Relaxed structures: In0.3125Ga0.6875As0.25Sb0.75/AlAs0.3125Sb0.6875 on GaSb(001)

Each layer is strained to the substrate's lattice, and an alloy is one quasirandom cell.

A superlattice of the two layers (Al24As15Ga15In9Sb33), relaxed in r2SCAN:
96
Lattice="8.6394 0 0 0 8.6394 0 0 0 36.1519" pbc="T T T"
Ga 8.627 4.358 0.559
Ga 4.328 4.453 0.641
In 8.611 8.601 0.75
Ga 4.338 8.52 0.791
Sb 2.136 4.354 2.077
As 2.255 8.601 2.12
Sb 6.498 4.438 2.18
As 6.377 8.513 2.228
In 2.214 2.07 3.666
In 6.436 2.054 3.71
In 2.154 6.569 3.754
Ga 6.465 6.596 3.781
Sb 0.029 2.013 5.366
Sb 4.378 6.515 5.422
Sb 8.561 6.621 5.4
Sb 4.302 2.133 5.488
Ga 4.329 4.338 6.915
In 8.626 4.295 6.934
Ga 4.243 8.629 7.03
Ga 0.098 0.022 7.073
As 2.194 0.012 8.486
Sb 6.466 0.023 8.493
Sb 2.272 4.314 8.532
Sb 6.363 4.288 8.558
Ga 2.203 6.594 9.908
Ga 2.283 2.054 9.998
Ga 6.447 6.501 9.981
Ga 6.341 2.126 10.081
Sb 8.635 2.186 11.421
Sb 0.019 6.452 11.398
As 4.313 2.079 11.527
Sb 4.308 6.527 11.505
Ga 4.32 4.213 12.85
Ga 8.633 4.327 12.928
Ga 4.328 0.063 13.055
In 8.615 8.628 13.133
Sb 2.181 4.291 14.375
As 2.277 0.032 14.455
Sb 6.45 4.378 14.453
As 6.351 8.578 14.54
In 2.224 6.558 15.991
Ga 6.403 6.581 16.006
In 2.184 2.087 16.068
In 6.454 2.067 16.084
Sb 8.559 6.546 17.565
Sb 4.391 6.522 17.731
Sb 0.011 2.1 17.788
Sb 4.307 2.119 17.847
Al 8.622 4.389 19.116
Al 4.335 4.347 19.248
Al 0.078 8.567 19.311
Al 4.229 8.611 19.392
Sb 2.115 4.368 20.701
Sb 6.525 4.355 20.748
As 2.122 8.585 20.765
Sb 6.506 8.606 20.825
Al 2.048 2.071 22.107
Al 2.14 6.558 22.242
Al 6.615 2.188 22.267
Al 6.496 6.453 22.372
As 0.061 2.17 23.626
Sb 4.283 2.173 23.584
As 0.042 6.472 23.643
As 4.277 6.463 23.614
Al 0.021 8.638 24.924
Al 0.115 4.328 24.997
Al 4.309 8.537 24.981
Al 4.201 4.416 25.056
As 2.145 4.339 26.467
Sb 6.491 4.335 26.48
Sb 2.149 8.631 26.492
Sb 6.499 8.627 26.471
Al 2.159 2.279 27.895
Al 2.147 6.371 27.916
Al 6.48 2.148 28.017
Al 6.497 6.494 28.043
Sb 0.045 2.164 29.52
Sb 4.274 2.156 29.51
Sb 0.051 6.477 29.526
Sb 4.275 6.486 29.521
Al 4.31 4.315 31.044
Al 4.175 0.008 31.107
Al 0.012 4.33 31.056
Al 0.143 8.628 31.084
Sb 6.495 8.629 32.491
Sb 2.166 4.322 32.599
Sb 6.476 4.336 32.567
As 2.141 8.633 32.59
Al 2.075 2.055 34.021
Al 6.586 2.139 34.035
Al 2.169 6.578 34.045
Al 6.465 6.51 34.093
As 0.003 6.443 35.336
As -0.001 2.199 35.408
As 4.313 6.539 35.414
Sb 4.342 2.116 35.476
